Relaxed structures: amorphous Si0.8Ti0.2O1.45N0.36 on GaN

The learned potential PET-MAD made the insulator by melting and quenching. DFT then relaxed each cell, the stacks only partly.

A periodic stack with two interfaces, and hydrogen caps where the channel is cut (Ga120H18N138O72Si36Ti9), relaxed in r2SCAN:
393
Lattice="9.5674 5.5237 0 -9.5674 5.5237 0 0 0 47.6297" pbc="T T T"
Ga 1.607 2.701 0.033
Ga 3.024 5.446 0.025
Ga 0.17 5.516 0.011
Ga -1.61 8.301 0.047
Ga 1.724 8.305 0.002
Ga -3.145 5.54 0.08
Ga -4.848 8.226 0.073
Ga -6.414 5.492 0.19
N -0.092 1.818 0.47
N -1.521 4.617 0.537
N 4.724 4.583 0.505
N 0.061 7.377 0.548
N -4.752 4.6 0.615
N 7.909 4.625 0.65
N 6.269 7.394 0.611
N 3.182 7.243 0.707
N -3.203 7.359 0.69
N 1.536 10.114 0.718
N 1.559 4.487 0.808
N -6.385 7.327 0.778
Ga -0.02 1.838 2.515
Ga 4.778 4.609 2.548
Ga -4.775 4.595 2.602
Ga -1.572 4.593 2.556
Ga 7.965 4.617 2.582
Ga 3.194 7.35 2.623
Ga -3.192 7.367 2.623
Ga 0.015 7.368 2.565
Ga 6.363 7.37 2.55
Ga 1.574 10.126 2.628
Ga 3.187 1.846 2.663
Ga 1.593 4.589 2.677
N 0 0 3.237
N -4.784 2.762 3.237
N -1.595 2.762 3.237
N 1.595 2.762 3.237
N 4.784 2.762 3.237
N -6.378 5.524 3.237
N -3.189 5.524 3.237
N 0 5.524 3.237
N 3.189 5.524 3.237
N 6.378 5.524 3.237
N -1.595 8.286 3.237
N 1.595 8.286 3.237
Ga 0 0 5.194
Ga -4.784 2.762 5.194
Ga -1.595 2.762 5.194
Ga 1.595 2.762 5.194
Ga 4.784 2.762 5.194
Ga -6.378 5.524 5.194
Ga -3.189 5.524 5.194
Ga 0 5.524 5.194
Ga 3.189 5.524 5.194
Ga 6.378 5.524 5.194
Ga -1.595 8.286 5.194
Ga 1.595 8.286 5.194
N -3.189 1.841 5.835
N 0 1.841 5.835
N 3.189 1.841 5.835
N -7.973 4.603 5.835
N -4.784 4.603 5.835
N -1.595 4.603 5.835
N 1.595 4.603 5.835
N 4.784 4.603 5.835
N 7.973 4.603 5.835
N -3.189 7.365 5.835
N 0 7.365 5.835
N 3.189 7.365 5.835
Ga -3.189 1.841 7.792
Ga 0 1.841 7.792
Ga 3.189 1.841 7.792
Ga -7.973 4.603 7.792
Ga -4.784 4.603 7.792
Ga -1.595 4.603 7.792
Ga 1.595 4.603 7.792
Ga 4.784 4.603 7.792
Ga 7.973 4.603 7.792
Ga -3.189 7.365 7.792
Ga 0 7.365 7.792
Ga 3.189 7.365 7.792
N 0 0 8.432
N -4.784 2.762 8.432
N -1.595 2.762 8.432
N 1.595 2.762 8.432
N 4.784 2.762 8.432
N -6.378 5.524 8.432
N -3.189 5.524 8.432
N 0 5.524 8.432
N 3.189 5.524 8.432
N 6.378 5.524 8.432
N -1.595 8.286 8.432
N 1.595 8.286 8.432
Ga 0 0 10.389
Ga -4.784 2.762 10.389
Ga -1.595 2.762 10.389
Ga 1.595 2.762 10.389
Ga 4.784 2.762 10.389
Ga -6.378 5.524 10.389
Ga -3.189 5.524 10.389
Ga 0 5.524 10.389
Ga 3.189 5.524 10.389
Ga 6.378 5.524 10.389
Ga -1.595 8.286 10.389
Ga 1.595 8.286 10.389
N -3.189 1.841 11.029
N 0 1.841 11.029
N 3.189 1.841 11.029
N -7.973 4.603 11.029
N -4.784 4.603 11.029
N -1.595 4.603 11.029
N 1.595 4.603 11.029
N 4.784 4.603 11.029
N 7.973 4.603 11.029
N -3.189 7.365 11.029
N 0 7.365 11.029
N 3.189 7.365 11.029
H -3.189 1.841 12.049
H 0 1.841 12.049
H 3.189 1.841 12.049
H -7.973 4.603 12.049
H -1.595 4.603 12.049
H 4.784 4.603 12.049
H -3.189 7.365 12.049
H 0 7.365 12.049
H 3.189 7.365 12.049
H -3.189 1.841 16.009
H 0 1.841 16.009
H 3.189 1.841 16.009
H -7.973 4.603 16.009
H -1.595 4.603 16.009
H 4.784 4.603 16.009
H -3.189 7.365 16.009
H 0 7.365 16.009
H 3.189 7.365 16.009
N -3.189 1.841 17.029
N 0 1.841 17.029
N 3.189 1.841 17.029
N -7.973 4.603 17.029
N -4.784 4.603 17.029
N -1.595 4.603 17.029
N 1.595 4.603 17.029
N 4.784 4.603 17.029
N 7.973 4.603 17.029
N -3.189 7.365 17.029
N 0 7.365 17.029
N 3.189 7.365 17.029
Ga 0 0 17.669
Ga -4.784 2.762 17.669
Ga -1.595 2.762 17.669
Ga 1.595 2.762 17.669
Ga 4.784 2.762 17.669
Ga -6.378 5.524 17.669
Ga -3.189 5.524 17.669
Ga 0 5.524 17.669
Ga 3.189 5.524 17.669
Ga 6.378 5.524 17.669
Ga -1.595 8.286 17.669
Ga 1.595 8.286 17.669
N 0 0 19.626
N -4.784 2.762 19.626
N -1.595 2.762 19.626
N 1.595 2.762 19.626
N 4.784 2.762 19.626
N -6.378 5.524 19.626
N -3.189 5.524 19.626
N 0 5.524 19.626
N 3.189 5.524 19.626
N 6.378 5.524 19.626
N -1.595 8.286 19.626
N 1.595 8.286 19.626
Ga -3.189 1.841 20.266
Ga 0 1.841 20.266
Ga 3.189 1.841 20.266
Ga -7.973 4.603 20.266
Ga -4.784 4.603 20.266
Ga -1.595 4.603 20.266
Ga 1.595 4.603 20.266
Ga 4.784 4.603 20.266
Ga 7.973 4.603 20.266
Ga -3.189 7.365 20.266
Ga 0 7.365 20.266
Ga 3.189 7.365 20.266
N -3.189 1.841 22.223
N 0 1.841 22.223
N 3.189 1.841 22.223
N -7.973 4.603 22.223
N -4.784 4.603 22.223
N -1.595 4.603 22.223
N 1.595 4.603 22.223
N 4.784 4.603 22.223
N 7.973 4.603 22.223
N -3.189 7.365 22.223
N 0 7.365 22.223
N 3.189 7.365 22.223
Ga 0 0 22.863
Ga -4.784 2.762 22.863
Ga -1.595 2.762 22.863
Ga 1.595 2.762 22.863
Ga 4.784 2.762 22.863
Ga -6.378 5.524 22.863
Ga -3.189 5.524 22.863
Ga 0 5.524 22.863
Ga 3.189 5.524 22.863
Ga 6.378 5.524 22.863
Ga -1.595 8.286 22.863
Ga 1.595 8.286 22.863
N 0 0 24.82
N -4.784 2.762 24.82
N -1.595 2.762 24.82
N 1.595 2.762 24.82
N 4.784 2.762 24.82
N -6.378 5.524 24.82
N -3.189 5.524 24.82
N 0 5.524 24.82
N 3.189 5.524 24.82
N 6.378 5.524 24.82
N -1.595 8.286 24.82
N 1.595 8.286 24.82
Ga 0.007 1.861 25.443
Ga 4.786 4.62 25.44
Ga 7.965 4.598 25.431
Ga 3.18 1.842 25.487
Ga -7.956 4.593 25.471
Ga -4.785 4.613 25.475
Ga -1.579 4.612 25.464
Ga 1.605 4.609 25.532
Ga -3.197 7.385 25.467
Ga 0.001 7.355 25.46
Ga 3.198 7.366 25.477
Ga 6.372 7.359 25.472
N 4.84 4.685 27.335
N 3.168 1.849 27.428
N 0.024 1.872 27.391
N -1.539 4.63 27.392
N -4.773 4.674 27.424
N 0.011 7.353 27.374
N 3.243 7.409 27.396
N 6.388 7.353 27.415
N -3.209 7.465 27.418
N -1.543 10.123 27.384
N -7.948 4.612 27.496
N 1.661 4.626 27.531
Ga 0.018 0.038 27.815
Ga -1.604 2.781 27.979
Ga 4.735 2.867 28.005
Ga -3.142 5.577 27.988
Ga -1.536 8.267 28.004
Ga -4.74 2.819 28.055
Ga 6.436 5.505 28.08
Ga -6.352 5.572 28.143
Ga 3.301 5.551 28.124
Ga 1.65 8.263 28.108
Ga 1.628 2.778 28.217
Ga 0.056 5.54 28.159
O 3.974 3.529 29.553
O 1.299 7.023 29.558
O -2.646 5.926 29.666
O -1.6 2.739 29.797
O -4.284 3.24 29.824
N 6.616 5.179 29.942
O 3.724 6.26 29.865
O -1.127 8.426 29.874
O 2.733 8.85 29.932
N 1.185 2.543 30.05
O -6.273 5.773 30.049
O -0.1 5.177 30.128
Si 2.644 7.327 30.578
Si -2.327 9.274 30.701
Ti -0.341 3.403 30.783
Ti -5.323 4.181 30.934
N -3.564 8.108 31.019
Ti 2.029 1.283 31.145
Si 4.47 3.381 31.093
Ti 5.462 6.245 31.075
Si -3.052 6.461 31.118
Ti -0.017 6.871 31.059
O -9.145 5.68 31.208
O -4.097 5.343 31.669
O 4.026 7.676 31.794
N 3.258 2.655 31.939
O 4.816 4.813 31.89
O -1.577 6.555 31.906
N 1.654 7.194 32.055
O -1.604 9.657 32.081
O 6.503 7.125 32.298
O -0.881 3.121 32.534
Si -0.375 10.61 32.489
O -6.539 4.077 32.733
Si 2.943 7.925 33.056
Si -1.815 1.999 33.233
N -7.604 6.566 33.261
O 0.626 9.714 33.384
O -0.951 0.675 33.512
Si 3.274 2.087 33.502
Si -7.566 4.984 33.721
O -4.973 6.678 33.736
O -2.363 2.407 34.742
O 3.335 3.171 34.743
N 3.431 7.775 34.674
O -2.78 7.041 35.01
Si -4.221 6.313 35.091
O -7.197 4.607 35.237
O -3.998 4.724 35.19
O -1.155 9.19 35.319
Ti -4.438 3.08 35.75
Si 2.591 8.659 35.906
Si -2.042 8.007 36.033
O 0.46 0.286 36.324
Si -1.992 1.954 36.306
Si 3.485 2.716 36.304
O -5.116 6.915 36.315
Si -0.829 10.356 36.421
O 7.503 5.873 36.461
O 1.308 7.989 36.583
O 1.995 2.399 36.76
O -0.613 2.552 36.877
O -3.062 8.865 36.939
O -3.285 2.541 37.036
O -1.093 7.073 36.983
N -5.736 3.397 37.057
Si 0.691 1.634 37.209
O 4.072 3.781 37.39
Si 0.081 7.966 37.645
O -0.551 9.469 37.755
Si 5.491 3.556 38.164
Si -5.733 3.941 38.685
O 0.825 1.316 38.788
O -6.512 5.381 38.773
O -4.067 7.66 38.98
O 0.549 7.469 39.098
O 5.881 4.735 39.218
O -4.241 4.127 39.302
Si -7.855 5.772 39.619
O 2.97 8.414 39.606
O 0.853 9.958 39.805
Si 1.405 8.473 40.055
Ti -3.646 7.139 40.622
Si -3.472 3.853 40.726
Si 6.351 4.811 40.803
N -2.403 2.714 40.999
O -2.685 5.394 41.019
O -7.492 6.238 41.097
O 7.673 5.68 41.154
N -2.833 8.714 41.231
O -5.165 7.178 41.499
O -0.087 4.621 41.608
O 1.129 8.181 41.582
O 5.07 5.308 41.725
O -4.704 3.86 41.806
Si -1.649 1.611 41.913
O 2.246 3.178 41.924
Si -6.677 7.187 42.108
O -0.081 2.06 42.224
Si -1.369 5.448 42.16
Si 0.71 3.456 42.398
N -1.05 6.988 42.547
Si -2.067 8.252 42.683
O 2.39 6.495 42.98
Ti 4.061 5.848 43.15
Si 1.609 7.927 43.079
Si -5.053 3.407 43.297
N 2.852 9.09 43.417
O -2.047 1.332 43.51
O -1.925 4.605 43.488
O -1.484 9.548 43.508
N -6.702 6.649 43.689
O -3.358 7.691 43.656
O 0.885 4.057 43.941
N 4.972 7.374 43.912
O -4.407 4.492 44.344
O 3.564 4.639 44.443
N 0.762 8.445 44.472
Si 6.505 7.114 44.71
Si -2.849 4.448 44.769
Ti -7.428 4.324 44.896
Si -0.703 9.195 44.884
Si 2.054 4.338 45.013
Si -6.399 7.198 45.183
Si -3.163 7.449 45.203
N -2.59 3.026 45.684
O 6.428 5.867 45.745
O -2.813 5.837 45.757
O -4.727 7.61 45.838
N -1.891 8.361 45.839
O 0.042 10.413 45.773
N 2.302 2.932 45.944
O 1.66 5.548 46.117
O -6.707 5.835 46.058
O 3.005 8.795 46.29
Ga -1.754 2.777 47.424
Ga 6.335 5.561 47.538
Ga 4.619 8.307 47.555
Ga -0.048 10.978 47.567

A periodic stack with two interfaces, and hydrogen caps where the channel is cut (Ga120H18N138O72Si36Ti9), relaxed in r2SCAN:
393
Lattice="9.5674 5.5237 0 -9.5674 5.5237 0 0 0 47.6298" pbc="T T T"
Ga 1.643 2.825 0.004
Ga 3.129 5.593 0.004
Ga -1.622 8.263 0.037
Ga 1.589 8.33 0.022
Ga -3.191 5.531 0.125
Ga -1.565 2.784 0.214
Ga 6.353 5.519 0.199
N 0.022 1.825 0.578
N -3.198 1.868 0.57
N 3.216 1.9 0.646
N -7.953 4.632 0.631
N -4.799 4.636 0.639
N 4.738 4.628 0.568
N -1.536 4.606 0.683
N 7.942 4.6 0.652
N 1.584 4.653 0.709
N -3.195 7.38 0.681
N 0.004 7.392 0.664
N 3.193 7.447 0.665
Ga 0.02 1.833 2.596
Ga 3.2 1.848 2.574
Ga -3.206 1.853 2.619
Ga -7.959 4.603 2.583
Ga -4.797 4.608 2.581
Ga -1.579 4.619 2.638
Ga 1.591 4.613 2.612
Ga 4.758 4.591 2.58
Ga -3.195 7.375 2.605
Ga 0.006 7.366 2.6
Ga 3.187 7.379 2.591
Ga -1.59 10.118 2.62
N 0 0 3.237
N -4.784 2.762 3.237
N -1.595 2.762 3.237
N 1.595 2.762 3.237
N 4.784 2.762 3.237
N -6.378 5.524 3.237
N -3.189 5.524 3.237
N 0 5.524 3.237
N 3.189 5.524 3.237
N 6.378 5.524 3.237
N -1.595 8.286 3.237
N 1.595 8.286 3.237
Ga 0 0 5.194
Ga -4.784 2.762 5.194
Ga -1.595 2.762 5.194
Ga 1.595 2.762 5.194
Ga 4.784 2.762 5.194
Ga -6.378 5.524 5.194
Ga -3.189 5.524 5.194
Ga 0 5.524 5.194
Ga 3.189 5.524 5.194
Ga 6.378 5.524 5.194
Ga -1.595 8.286 5.194
Ga 1.595 8.286 5.194
N -3.189 1.841 5.835
N 0 1.841 5.835
N 3.189 1.841 5.835
N -7.973 4.603 5.835
N -4.784 4.603 5.835
N -1.595 4.603 5.835
N 1.595 4.603 5.835
N 4.784 4.603 5.835
N 7.973 4.603 5.835
N -3.189 7.365 5.835
N 0 7.365 5.835
N 3.189 7.365 5.835
Ga -3.189 1.841 7.792
Ga 0 1.841 7.792
Ga 3.189 1.841 7.792
Ga -7.973 4.603 7.792
Ga -4.784 4.603 7.792
Ga -1.595 4.603 7.792
Ga 1.595 4.603 7.792
Ga 4.784 4.603 7.792
Ga 7.973 4.603 7.792
Ga -3.189 7.365 7.792
Ga 0 7.365 7.792
Ga 3.189 7.365 7.792
N 0 0 8.432
N -4.784 2.762 8.432
N -1.595 2.762 8.432
N 1.595 2.762 8.432
N 4.784 2.762 8.432
N -6.378 5.524 8.432
N -3.189 5.524 8.432
N 0 5.524 8.432
N 3.189 5.524 8.432
N 6.378 5.524 8.432
N -1.595 8.286 8.432
N 1.595 8.286 8.432
Ga 0 0 10.389
Ga -4.784 2.762 10.389
Ga -1.595 2.762 10.389
Ga 1.595 2.762 10.389
Ga 4.784 2.762 10.389
Ga -6.378 5.524 10.389
Ga -3.189 5.524 10.389
Ga 0 5.524 10.389
Ga 3.189 5.524 10.389
Ga 6.378 5.524 10.389
Ga -1.595 8.286 10.389
Ga 1.595 8.286 10.389
N -3.189 1.841 11.029
N 0 1.841 11.029
N 3.189 1.841 11.029
N -7.973 4.603 11.029
N -4.784 4.603 11.029
N -1.595 4.603 11.029
N 1.595 4.603 11.029
N 4.784 4.603 11.029
N 7.973 4.603 11.029
N -3.189 7.365 11.029
N 0 7.365 11.029
N 3.189 7.365 11.029
H -3.189 1.841 12.049
H 0 1.841 12.049
H 3.189 1.841 12.049
H -7.973 4.603 12.049
H -1.595 4.603 12.049
H 4.784 4.603 12.049
H -3.189 7.365 12.049
H 0 7.365 12.049
H 3.189 7.365 12.049
H -3.189 1.841 16.009
H 0 1.841 16.009
H 3.189 1.841 16.009
H -7.973 4.603 16.009
H -1.595 4.603 16.009
H 4.784 4.603 16.009
H -3.189 7.365 16.009
H 0 7.365 16.009
H 3.189 7.365 16.009
N -3.189 1.841 17.029
N 0 1.841 17.029
N 3.189 1.841 17.029
N -7.973 4.603 17.029
N -4.784 4.603 17.029
N -1.595 4.603 17.029
N 1.595 4.603 17.029
N 4.784 4.603 17.029
N 7.973 4.603 17.029
N -3.189 7.365 17.029
N 0 7.365 17.029
N 3.189 7.365 17.029
Ga 0 0 17.669
Ga -4.784 2.762 17.669
Ga -1.595 2.762 17.669
Ga 1.595 2.762 17.669
Ga 4.784 2.762 17.669
Ga -6.378 5.524 17.669
Ga -3.189 5.524 17.669
Ga 0 5.524 17.669
Ga 3.189 5.524 17.669
Ga 6.378 5.524 17.669
Ga -1.595 8.286 17.669
Ga 1.595 8.286 17.669
N 0 0 19.626
N -4.784 2.762 19.626
N -1.595 2.762 19.626
N 1.595 2.762 19.626
N 4.784 2.762 19.626
N -6.378 5.524 19.626
N -3.189 5.524 19.626
N 0 5.524 19.626
N 3.189 5.524 19.626
N 6.378 5.524 19.626
N -1.595 8.286 19.626
N 1.595 8.286 19.626
Ga -3.189 1.841 20.266
Ga 0 1.841 20.266
Ga 3.189 1.841 20.266
Ga -7.973 4.603 20.266
Ga -4.784 4.603 20.266
Ga -1.595 4.603 20.266
Ga 1.595 4.603 20.266
Ga 4.784 4.603 20.266
Ga 7.973 4.603 20.266
Ga -3.189 7.365 20.266
Ga 0 7.365 20.266
Ga 3.189 7.365 20.266
N -3.189 1.841 22.223
N 0 1.841 22.223
N 3.189 1.841 22.223
N -7.973 4.603 22.223
N -4.784 4.603 22.223
N -1.595 4.603 22.223
N 1.595 4.603 22.223
N 4.784 4.603 22.223
N 7.973 4.603 22.223
N -3.189 7.365 22.223
N 0 7.365 22.223
N 3.189 7.365 22.223
Ga 0 0 22.863
Ga -4.784 2.762 22.863
Ga -1.595 2.762 22.863
Ga 1.595 2.762 22.863
Ga 4.784 2.762 22.863
Ga -6.378 5.524 22.863
Ga -3.189 5.524 22.863
Ga 0 5.524 22.863
Ga 3.189 5.524 22.863
Ga 6.378 5.524 22.863
Ga -1.595 8.286 22.863
Ga 1.595 8.286 22.863
N 0 0 24.82
N -4.784 2.762 24.82
N -1.595 2.762 24.82
N 1.595 2.762 24.82
N 4.784 2.762 24.82
N -6.378 5.524 24.82
N -3.189 5.524 24.82
N 0 5.524 24.82
N 3.189 5.524 24.82
N 6.378 5.524 24.82
N -1.595 8.286 24.82
N 1.595 8.286 24.82
Ga 3.182 1.843 25.432
Ga -3.186 1.855 25.422
Ga -3.201 7.349 25.431
Ga -1.579 10.132 25.431
Ga 0.003 1.849 25.517
Ga -4.778 4.614 25.455
Ga -1.592 4.592 25.514
Ga 1.6 4.606 25.537
Ga 4.767 4.59 25.452
Ga 0.001 7.36 25.458
Ga 3.189 7.355 25.451
Ga 1.586 10.117 25.487
N 3.171 1.83 27.307
N -3.199 7.298 27.334
N -4.76 4.602 27.393
N 4.783 4.559 27.415
N 7.989 4.629 27.391
N 3.199 7.324 27.369
N -0.029 7.355 27.407
N 6.36 7.354 27.356
N 0.009 1.854 27.476
N -1.583 4.549 27.513
N 1.56 10.057 27.455
N 1.604 4.64 27.578
Ga 6.365 5.516 27.787
Ga -1.645 8.286 27.923
Ga 4.757 8.273 27.941
Ga -6.39 5.508 27.972
Ga -4.776 8.214 28.014
Ga 0.025 0.013 28.132
Ga 1.645 2.734 28.137
Ga -3.191 5.516 28.085
Ga -0.035 5.552 28.098
Ga 1.614 8.203 28.053
Ga -1.621 2.666 28.216
Ga 3.252 5.545 28.207
O -2.145 8.251 29.624
O -6.485 5.67 29.743
O 1.732 7.388 29.717
O -4.898 2.886 29.767
O -4.9 7.864 29.761
O -0.257 0.162 29.936
O 2.029 2.603 29.905
O 3.948 5.626 29.929
N -2.135 2.229 30.002
O -2.951 5.183 29.994
O -0.463 6.037 30.166
Si -6.26 7.18 30.309
Ti -3.587 3.376 30.802
Si 0.641 7.165 30.861
Ti 8.072 6.289 31.029
Si -1.88 5.795 31.1
Si -1.762 8.653 31.117
O -0.105 8.557 31.191
O 7.266 4.618 31.437
Ti 4.142 6.366 31.531
O -5.994 6.931 31.878
N -2.204 7.215 32.013
O 5.73 7.309 32.009
O -4.658 4.24 32.098
O -1.662 4.477 32.073
O 1.157 6.368 32.177
O 1.097 1.304 32.458
O 3.037 7.829 32.533
O 4.411 5.15 32.751
O -1.502 1.373 32.909
Si -6.988 6.415 33.003
Si -5.753 3.698 33.137
N -7.009 4.763 33.537
Si 1.839 7.057 33.547
Si -0.032 1.532 33.588
Si -1.13 4.31 33.704
Si -2.443 6.958 33.748
O -4.011 6.592 33.849
Ti -3.37 2.134 33.873
O 0.033 3.157 33.906
N -1.068 5.927 34.173
O 2.969 1.729 34.327
O -4.939 2.944 34.328
N 0.791 8.242 34.278
O -2.396 3.518 34.388
O 0.205 0.19 34.525
N 2.615 5.92 34.526
Ti 4.16 5.089 34.646
Si 1.247 9.908 34.666
Si -5.105 7.172 34.963
O 5.929 6.25 35.078
N -2.038 8.022 35.072
Si -0.432 7.276 35.234
N 4.882 3.284 35.301
O -4.944 5.989 36.086
Si -3.212 8.646 36.219
O 1.624 9.975 36.241
O 0.583 4.11 36.567
Si 6.233 5.966 36.711
N 0.162 6.85 36.671
O 6.939 4.535 36.767
O 1.772 1.457 36.886
O 4.654 5.835 37.145
O -1.917 5.159 37.166
O -2.309 1.517 37.342
Si -0.259 5.375 37.285
Si 1.386 2.972 37.429
Ti -3.602 5.81 37.384
Si -8.169 5.495 37.479
N -3.731 7.74 37.651
N 2.967 3.569 37.809
O 9.368 5.527 37.888
Si 3.686 5.073 38.296
Si -0.981 1.356 38.357
O 0.124 2.532 38.424
Si 4.415 2.774 38.53
N -4.358 4.906 38.851
N -7.411 4.998 38.942
O 0.164 5.28 38.852
O 2.706 6.177 38.865
O 4.797 4.244 39.216
Si -5.89 5.486 39.524
O -5.723 7.124 39.494
O 0.716 7.738 39.52
Si 1.245 6.173 39.68
O -1.587 1.259 39.818
Ti 0.952 9.357 40.15
Si -3.922 4.337 40.425
O -3.526 2.788 40.649
O -0.585 10.005 40.901
Si -2.355 1.731 41.136
N -5.452 4.779 41.058
O -2.819 5.289 41.163
N 1.416 5.581 41.18
O -1.881 7.748 41.575
O 1.941 8.942 41.596
N 6.716 5.859 41.949
O -1.345 2.712 42.034
Si -2.333 6.371 42.231
Ti -1.805 9.563 42.168
Si -6.316 4.03 42.304
O 3.865 5.529 42.533
Si 2.23 5.466 42.56
Si 5.425 5.461 43
O 4.144 8.467 43.119
O -1.289 5.301 43.162
Si -1.538 3.617 43.333
N 5.963 3.899 43.346
O 1.824 4.125 43.446
O -6.824 5.059 43.424
O 1.676 6.68 43.606
O -0.533 9.224 43.583
N -3.094 6.826 43.71
O -5.654 7.462 43.796
O -3.014 3.442 43.947
O 1.386 1.553 44.11
Si -4.204 8.1 44.164
Si -4.37 2.594 44.29
Si -6.735 6.373 44.312
O 5.502 6.525 44.299
Si 1.147 3.105 44.458
O -0.487 3.28 44.52
Ti -1.763 6.343 44.883
Si -0.219 9.166 45.118
Si 1.536 6.653 45.165
O 0.161 5.891 45.735
O 1.201 8.283 45.667
O -4.856 3.041 45.762
O -6.45 5.932 45.836
O -1.376 8.142 45.799
O -4.22 8.348 45.795
O 1.731 3.348 45.942
O 2.812 6.129 45.943
O -0.165 10.563 45.878
O -2.677 5.456 46.033
Ga -4.828 2.828 47.528
Ga -4.769 8.272 47.495
Ga -6.374 5.595 47.574
Ga 0.041 5.552 47.613
Ga 0.006 11.016 47.613
